Relaxed structures: C2221 Y3TaO7(100) on F-43m CdSe(110)

1 cell of Y3TaO7(100) on 3 of CdSe(110), with [001] along [1-1-2]; the film is strained by +1.1% and +0.8% in the plane and −0.8% along its normal. The learned potential PET-MAD placed the film on the substrate, for up to three pairs of terminations. DFT then relaxed up to 6 Å on each side of the interface, with the rest of the substrate held and the rest of the film rigid, and the same atoms of each slab alone.

The interface (33 Cd, 70 O, 33 Se, 10 Ta and 30 Y atoms), relaxed in r2SCAN+rVV10:
176
Lattice="4.3211 6.1109 0 -8.6421 6.1109 0 0 0 56" pbc="T T F"
Se -2.155 1.693 6.944
Se -6.476 7.804 6.944
Se -2.155 7.804 6.944
Cd 0.005 0.479 7.676
Cd -4.316 6.59 7.676
Cd 0.005 6.59 7.676
Cd -2.156 3.071 9.169
Cd 2.165 3.071 9.169
Cd -2.156 9.182 9.169
Se -4.318 4.598 9.338
Se 0.003 4.598 9.338
Se -4.318 10.708 9.338
Se -2.156 1.574 11.406
Se -6.477 7.685 11.406
Se -2.156 7.685 11.406
Cd 0.005 0.041 11.495
Cd -4.316 6.152 11.495
Cd 0.005 6.152 11.495
Cd -2.16 3.055 13.601
Cd 2.16 3.055 13.601
Se -4.321 4.583 13.601
Se 0 4.583 13.601
Cd -2.16 9.166 13.601
Se -4.321 10.694 13.601
Cd 0 0 15.761
Se -2.161 1.528 15.761
Cd -4.321 6.111 15.761
Cd 0 6.111 15.761
Se -6.482 7.639 15.761
Se -2.161 7.639 15.761
Cd -2.16 3.055 17.922
Cd 2.16 3.055 17.922
Se -4.321 4.583 17.922
Se 0 4.583 17.922
Cd -2.16 9.166 17.922
Se -4.321 10.694 17.922
Cd 0 0 20.082
Se -2.16 1.528 20.082
Cd -4.321 6.111 20.082
Cd 0 6.111 20.082
Se -6.482 7.639 20.082
Se -2.161 7.639 20.082
Cd -2.16 3.055 22.243
Cd 2.16 3.055 22.243
Se -4.321 4.583 22.243
Se 0 4.583 22.243
Cd -2.16 9.166 22.243
Se -4.321 10.694 22.243
Cd -0.05 6.179 24.337
Se -6.467 7.51 24.252
Se -2.187 1.558 24.442
Cd 4.275 6.116 24.381
Se -2.185 7.69 24.438
Cd -4.266 6.012 24.524
Cd 2.021 3.077 26.239
Se -4.321 10.47 26.363
Se -0.098 4.602 26.461
Cd -2.291 3.088 26.609
Cd -1.992 9.109 26.68
Se -4.299 4.764 26.866
Cd -8.589 6.094 28.212
Se -6.585 7.661 28.321
Cd -0.43 6.071 28.6
Se 2.189 7.614 28.785
Cd -4.247 6.673 28.99
Se -2.021 8.007 29.027
O 0.033 4.689 30.269
Y 0.359 2.404 30.555
Y 2.145 5.351 30.573
O -4.259 11.943 30.679
O -6.294 9.418 31.017
O -4.688 6.992 31.112
O -0.894 2.727 32.179
Y -0.949 5.318 32.348
O -7.124 7.309 32.315
O -0.912 7.528 32.291
Ta -5.304 8.26 32.264
O -3.838 9.608 32.261
O 1.447 6.09 32.376
Ta -3.33 11.49 32.364
O -2.937 4.503 32.513
Y -3.166 2.31 32.638
O -6.055 4.771 33.131
O -4.355 7.525 33.831
Y -2.192 8.518 33.757
O -6.33 9.254 33.879
O -4.336 11.938 33.86
Y 0.203 2.185 34.04
Y -4.08 5.299 34.16
Y 2.036 5.339 34.352
O -1.992 1.709 34.547
O -0.154 4.409 34.484
O -0.089 9.008 34.51
O -1.972 6.42 34.652
Y -5.32 8.397 35.792
O -5.295 5.958 35.915
O -3.113 9.176 35.897
O 1.083 1.56 36.013
Ta -3.228 2.298 36.016
O -2.673 4.214 35.983
O 3.176 4.639 36.037
Ta -1.083 5.383 35.992
O 0.61 6.455 35.993
Y -7.552 5.356 36.15
O -1.974 1.767 37.382
O -0.158 8.948 37.38
O -0.122 4.446 37.506
O -2.012 6.27 37.501
Y -4.198 5.218 37.716
Y 2.068 5.496 37.717
Y 0.173 2.24 37.963
Y -2.303 8.474 37.958
O -6.379 4.761 38.177
O -4.396 12.064 38.18
O 2.338 3.324 38.309
O -4.466 7.391 38.31
Y -1.067 5.354 39.519
O -0.966 2.983 39.687
O -3.254 4.618 39.688
Ta -7.545 5.357 39.693
O 1.12 6.097 39.686
O -7.044 7.294 39.683
O -1.167 7.734 39.686
Ta -5.385 8.411 39.678
O -3.728 9.532 39.689
Y -3.231 2.301 39.844
O -6.295 4.823 41.077
O 4.163 5.893 41.074
O -4.443 7.502 41.2
O -6.333 9.325 41.196
Y 0.124 2.163 41.41
Y -2.253 8.551 41.412
Y -4.149 5.295 41.657
Y 2.018 5.419 41.653
O -2.058 1.706 41.871
O -0.075 9.009 41.875
O -0.145 4.336 42.004
O -1.983 6.38 42.004
Y -5.388 8.41 43.213
O 1.067 1.562 43.383
Ta -3.224 2.301 43.387
O -2.723 4.238 43.377
O 3.155 4.679 43.38
Ta -1.064 5.356 43.372
O -5.287 6.039 43.382
O 0.593 6.476 43.383
O -3.201 9.152 43.38
Y -3.209 11.415 43.552
O -0.226 8.91 44.681
O -0.091 4.413 44.84
O -2.039 1.786 44.924
O -2.024 6.29 44.86
Y 2.143 5.53 45.055
Y -4.241 5.159 45.236
Y 0.181 2.166 45.328
O -6.438 4.632 45.465
O -6.231 9.353 45.529
O -4.374 12.109 45.549
Y -2.244 8.424 45.59
O -4.393 7.286 46.1
Y -1.035 5.327 46.692
O -2.994 4.347 46.807
O -7.07 7.352 47.032
Ta -5.458 8.564 46.998
Ta -7.293 5.306 47.12
O 1.291 5.832 47.083
O -0.895 7.57 47.102
Y -3.118 2.218 47.157
O -0.58 3.104 47.237
O -3.843 9.605 47.196
O -5.771 5.165 47.99
O -4.225 11.957 48.599
Y 0.215 1.95 48.732
O -6.349 9.278 48.658
Y 2.367 5.476 48.829
O -1.971 1.502 49.067

The strained slab of C2221 Y3TaO7(100) alone (70 O, 10 Ta and 30 Y atoms), relaxed in r2SCAN+rVV10:
110
Lattice="4.3211 6.1109 0 -8.6421 6.1109 0 0 0 32" pbc="T T F"
O 0.135 4.416 6.628
Y 2.151 5.075 6.879
Y 0.396 2.201 6.961
O -4.372 12.099 7.011
O -6.174 9.098 7.055
O -4.644 6.671 8.114
O -3.919 9.643 8.431
O -0.941 2.58 8.458
Y -0.925 5.261 8.552
O 1.457 5.996 8.61
O -0.919 7.495 8.597
O -7.154 7.301 8.69
Ta -5.315 8.251 8.675
Ta -3.42 11.497 8.686
O -2.89 4.427 8.859
Y -3.186 2.272 9.011
O -6.198 4.728 9.528
O 2.244 3.18 10.101
Y -2.172 8.532 10.121
Y -4.178 5.498 10.23
O -4.408 11.93 10.175
O -4.335 7.773 10.344
Y 0.154 2.199 10.384
O -0.187 4.425 10.746
Y 1.978 5.358 10.665
O -0.092 9.006 10.829
O -2.013 1.667 10.857
O -2.022 6.441 10.982
O -5.284 5.952 12.182
Y -5.32 8.425 12.218
O 1.081 1.58 12.319
Ta -3.245 2.313 12.336
O -2.626 4.175 12.333
O 3.147 4.633 12.33
Ta -1.115 5.393 12.289
O 0.595 6.452 12.303
O -3.099 9.223 12.282
Y -7.555 5.363 12.456
O -1.977 1.774 13.689
O -0.161 8.956 13.686
O -0.125 4.453 13.812
O -2.015 6.277 13.808
Y -4.201 5.225 14.022
Y 2.065 5.503 14.024
Y 0.17 2.247 14.27
Y -2.306 8.481 14.265
O -6.382 4.768 14.484
O -4.399 12.071 14.487
O 2.335 3.331 14.616
O -4.469 7.399 14.617
Y -1.07 5.361 15.826
O -0.969 2.99 15.994
O -3.257 4.625 15.995
Ta -7.548 5.364 15.999
O 1.117 6.104 15.992
O -7.047 7.301 15.99
O -1.17 7.741 15.992
Ta -5.388 8.418 15.985
O -3.731 9.539 15.995
Y -3.234 2.308 16.151
O -6.298 4.83 17.383
O 4.16 5.9 17.381
O -4.446 7.509 17.507
O -6.336 9.332 17.502
Y 0.12 2.17 17.717
Y -2.256 8.558 17.718
Y -4.152 5.302 17.964
Y 2.015 5.426 17.959
O -2.061 1.713 18.178
O -0.078 9.016 18.181
O -0.148 4.343 18.311
O -1.986 6.387 18.311
Y -5.391 8.417 19.52
O 1.064 1.569 19.689
Ta -3.227 2.308 19.694
O -2.726 4.245 19.684
O 3.151 4.686 19.687
Ta -1.067 5.363 19.679
O -5.29 6.046 19.688
O 0.59 6.483 19.69
O -3.204 9.159 19.687
Y -3.212 11.422 19.859
O -0.229 8.917 20.988
O -0.094 4.42 21.146
O -2.042 1.793 21.231
O -2.027 6.297 21.166
Y 2.14 5.537 21.362
Y -4.244 5.166 21.543
Y 0.178 2.173 21.634
O -6.441 4.639 21.772
O -6.234 9.36 21.836
Y -2.247 8.431 21.897
O -4.377 12.116 21.856
O -4.396 7.293 22.407
Y -1.038 5.334 22.998
O -2.998 4.354 23.114
O -7.073 7.359 23.338
Ta -5.461 8.571 23.304
Ta -7.296 5.313 23.427
O 1.288 5.839 23.389
O -0.898 7.577 23.408
Y -3.121 2.225 23.464
O -0.583 3.111 23.544
O -3.846 9.613 23.503
O -5.774 5.172 24.297
O -4.228 11.964 24.906
Y 0.212 1.957 25.039
O -6.353 9.285 24.965
Y 2.364 5.483 25.136
O -1.974 1.509 25.374

The interface (33 Cd, 70 O, 33 Se, 10 Ta and 30 Y atoms), relaxed in r2SCAN+rVV10:
176
Lattice="4.3211 6.1109 0 -8.6421 6.1109 0 0 0 56" pbc="T T F"
Se -2.155 1.693 7.293
Se -6.476 7.804 7.293
Se -2.155 7.804 7.293
Cd 0.005 0.479 8.025
Cd -4.316 6.59 8.025
Cd 0.005 6.59 8.025
Cd -2.156 3.071 9.518
Cd 2.165 3.071 9.518
Cd -2.156 9.182 9.518
Se -4.318 4.598 9.687
Se 0.003 4.598 9.687
Se -4.318 10.708 9.687
Cd 0.005 0.041 11.844
Se -2.156 1.574 11.755
Cd -4.316 6.152 11.844
Cd 0.005 6.152 11.844
Se -6.477 7.685 11.755
Se -2.156 7.685 11.755
Cd -2.16 3.055 13.95
Cd 2.16 3.055 13.95
Se -4.321 4.583 13.95
Se 0 4.583 13.95
Cd -2.16 9.166 13.95
Se -4.321 10.694 13.95
Cd 0 0 16.11
Se -2.161 1.528 16.11
Cd -4.321 6.111 16.11
Cd 0 6.111 16.11
Se -6.482 7.639 16.11
Se -2.161 7.639 16.11
Cd -2.16 3.055 18.271
Cd 2.16 3.055 18.271
Se -4.321 4.583 18.271
Se 0 4.583 18.271
Cd -2.16 9.166 18.271
Se -4.321 10.694 18.271
Cd 0 0 20.431
Se -2.16 1.528 20.431
Cd -4.321 6.111 20.431
Cd 0 6.111 20.431
Se -6.482 7.639 20.431
Se -2.161 7.639 20.431
Cd -2.16 3.055 22.592
Cd 2.16 3.055 22.592
Se -4.321 4.583 22.592
Se 0 4.583 22.592
Cd -2.16 9.166 22.592
Se -4.321 10.694 22.592
Se -6.409 7.486 24.613
Cd -0.023 6.162 24.68
Se -2.193 7.644 24.679
Cd 4.293 6.081 24.823
Se -2.172 1.574 24.85
Cd -4.239 5.975 24.852
Se 0.22 4.331 26.64
Cd -6.087 9.137 26.565
Cd -2.272 9.275 26.797
Cd -2.101 3.13 27.054
Se -4.343 4.539 27.098
Se -4.256 10.948 27.142
Cd 0.485 6.429 28.078
Se -1.999 7.037 28.201
Se -5.903 8.248 29.011
Se -2.039 1.625 29.363
Cd -4.479 5.92 29.427
Cd 0.667 1.57 30.315
Y 3.091 4.849 30.411
Y -1.586 8.261 30.655
O -5.415 4.34 30.768
O -3.634 11.607 30.924
O -3.516 7.093 31.031
O -5.244 9.587 31.941
O -0.033 2.519 32.102
O 1.976 5.707 32.132
O -0.337 7.317 32.061
Ta -6.542 4.964 32.235
O -5.987 6.831 32.261
O -2.72 9.119 32.396
Y -2.285 1.906 32.524
O -2.227 4.092 32.488
Ta -4.406 7.961 32.499
Y -0.202 4.883 32.591
O -5.38 4.385 33.729
O -3.46 11.596 33.718
Y 1.111 1.69 33.922
O -3.398 7.065 33.886
Y 3.072 4.722 34.014
Y -1.347 8.095 34.022
Y -3.246 4.841 34.242
O -5.413 8.597 34.171
O 0.798 3.943 34.402
O -1.085 1.328 34.471
O -1.002 5.882 34.465
O 0.801 8.464 34.515
O -1.776 3.763 35.924
Y -6.651 4.921 35.86
O -4.564 10.403 35.922
Ta -2.269 1.808 35.957
Ta -0.115 4.888 35.972
O -4.375 5.574 35.989
O 1.498 6.027 35.953
O -6.772 7.138 35.984
O -2.231 8.73 35.973
Y -4.449 7.93 36.098
O 0.794 3.878 37.328
O -1.05 5.882 37.33
O -1.114 1.236 37.45
O 0.858 8.522 37.454
Y -3.203 4.825 37.666
Y 2.945 4.936 37.664
Y 1.062 1.696 37.907
Y -1.32 8.064 37.911
O -3.498 7.031 38.129
O -5.402 8.838 38.125
O -5.341 4.356 38.258
O -3.559 11.519 38.258
Y -2.292 1.822 39.467
O -0.015 2.522 39.634
O -2.321 4.132 39.634
Ta -6.612 4.881 39.626
O 2.064 5.625 39.636
O -6.108 6.817 39.637
O -0.24 7.238 39.636
Ta -4.451 7.937 39.641
O -2.792 9.056 39.631
Y -0.128 4.875 39.792
O -3.527 6.933 41.022
O -5.371 8.938 41.025
O -5.435 4.292 41.144
O -3.463 11.577 41.148
Y 1.118 1.769 41.36
Y -1.376 7.992 41.358
Y -3.259 4.752 41.601
Y 3.001 5.008 41.606
O 0.823 3.975 41.823
O -1.081 5.783 41.82
O -1.02 1.301 41.952
O 0.762 8.463 41.953
Y -6.613 4.878 43.162
Ta -2.291 1.826 43.321
O -1.787 3.761 43.331
Ta -0.13 4.882 43.335
O -4.336 5.577 43.328
O 1.529 6 43.326
O -6.642 7.188 43.328
O -2.257 8.681 43.331
O -4.561 10.293 43.33
Y -4.412 7.946 43.535
O -1.083 1.3 44.832
O 0.719 3.864 44.762
O -1.023 5.883 44.763
O 0.828 8.497 44.83
Y -3.331 4.849 45.071
Y 3.095 4.927 45.111
Y 1.122 1.658 45.277
O -3.498 7.043 45.535
Y -1.394 8.124 45.508
O -5.426 8.838 45.51
O -3.456 11.597 45.526
O -5.363 4.307 45.675
Y -2.378 1.711 46.673
Y -0.07 4.999 46.66
O 1.972 5.651 46.811
O -6.133 6.847 46.954
O -2.98 9.194 46.963
O -2.305 4.132 47.089
Ta -6.699 4.9 47.125
O -0.18 7.193 47.105
Ta -4.491 8.027 47.126
O 0.003 2.514 47.302
O -3.583 6.827 48.322
O -7.857 5.636 48.439
O -5.35 4.453 48.452
O -5.522 8.852 48.462
Y -7.329 7.69 48.607
Y -3.412 4.871 48.719

The strained slab of C2221 Y3TaO7(100) alone (70 O, 10 Ta and 30 Y atoms), relaxed in r2SCAN+rVV10:
110
Lattice="4.3211 6.1109 0 -8.6421 6.1109 0 0 0 32" pbc="T T F"
O -4.491 8.493 6.97
O -5.82 4.189 7.115
Y -1.904 8.214 7.093
Y 2.632 3.897 7.567
O -4.151 11.216 7.837
O -3.018 6.463 8
O 0.675 3.106 8.18
O -0.353 7.447 8.375
Ta -6.803 4.844 8.6
O -6.071 6.681 8.622
O 1.873 5.676 8.732
Ta -4.376 7.579 8.661
O -2.83 8.976 8.902
O -2.175 3.847 9.015
Y -0.286 4.915 8.99
Y 1.717 7.904 9.053
O -5.509 9.123 9.527
Y 1.149 1.824 10.124
O -5.475 4.305 10.149
O -7.747 5.608 10.328
O -3.72 7.16 10.489
Y -1.495 8.093 10.473
Y -3.361 4.885 10.559
Y 3.092 5.068 10.588
O -1.106 1.393 10.807
O 0.717 3.925 10.86
O -1.098 5.9 10.894
O 0.691 8.373 11.005
Y -6.596 4.96 12.166
O -1.785 3.759 12.338
O 1.557 6.008 12.322
O -6.645 7.328 12.262
O -4.652 10.239 12.3
Ta -2.275 1.855 12.382
Ta -0.111 4.886 12.37
O -4.384 5.487 12.402
O -2.24 8.764 12.417
Y -4.444 7.929 12.513
O 0.799 3.877 13.742
O -1.045 5.881 13.745
O -1.109 1.236 13.864
O 0.863 8.521 13.869
Y -3.198 4.824 14.08
Y 2.95 4.935 14.079
Y 1.067 1.696 14.321
Y -1.315 8.063 14.326
O -3.493 7.03 14.543
O -5.397 8.838 14.54
O -5.336 4.355 14.672
O -3.554 11.518 14.673
Y -2.287 1.821 15.882
O -0.01 2.521 16.049
O -2.316 4.131 16.049
Ta -6.607 4.88 16.041
O -2.787 9.055 16.046
O 2.069 5.625 16.051
O -6.103 6.816 16.052
O -0.235 7.237 16.05
Ta -4.446 7.936 16.056
Y -0.123 4.874 16.207
O -3.522 6.932 17.437
O -5.367 8.937 17.439
O -5.43 4.291 17.559
O -3.458 11.576 17.563
Y 1.123 1.768 17.775
Y -1.371 7.991 17.773
Y -3.254 4.751 18.016
Y 3.006 5.007 18.02
O 0.828 3.975 18.238
O -1.076 5.782 18.235
O -1.015 1.3 18.367
O 0.767 8.462 18.367
Y -6.608 4.877 19.576
Ta -2.286 1.825 19.735
O -1.782 3.761 19.746
O -4.331 5.576 19.743
O 1.534 5.999 19.741
O -6.637 7.187 19.743
O -2.252 8.68 19.746
O -4.556 10.293 19.745
Ta -0.125 4.881 19.75
Y -4.407 7.946 19.95
O -1.078 1.299 21.247
O 0.724 3.863 21.177
O -1.018 5.882 21.177
O 0.833 8.496 21.245
Y -3.326 4.848 21.486
Y 3.1 4.926 21.526
Y 1.127 1.657 21.691
O -3.493 7.042 21.95
Y -1.389 8.123 21.923
O -5.421 8.837 21.925
O -3.451 11.596 21.941
O -5.358 4.306 22.09
Y -2.373 1.711 23.088
Y -0.065 4.998 23.075
O 1.977 5.65 23.226
O -6.128 6.846 23.369
O -2.975 9.193 23.378
O -2.3 4.131 23.504
Ta -6.694 4.899 23.54
O -0.175 7.192 23.519
Ta -4.486 8.026 23.541
O 0.008 2.513 23.717
O -3.578 6.827 24.736
O -5.345 4.453 24.866
O -7.852 5.635 24.854
O -5.517 8.852 24.876
Y -7.324 7.689 25.022
Y -3.408 4.87 25.133
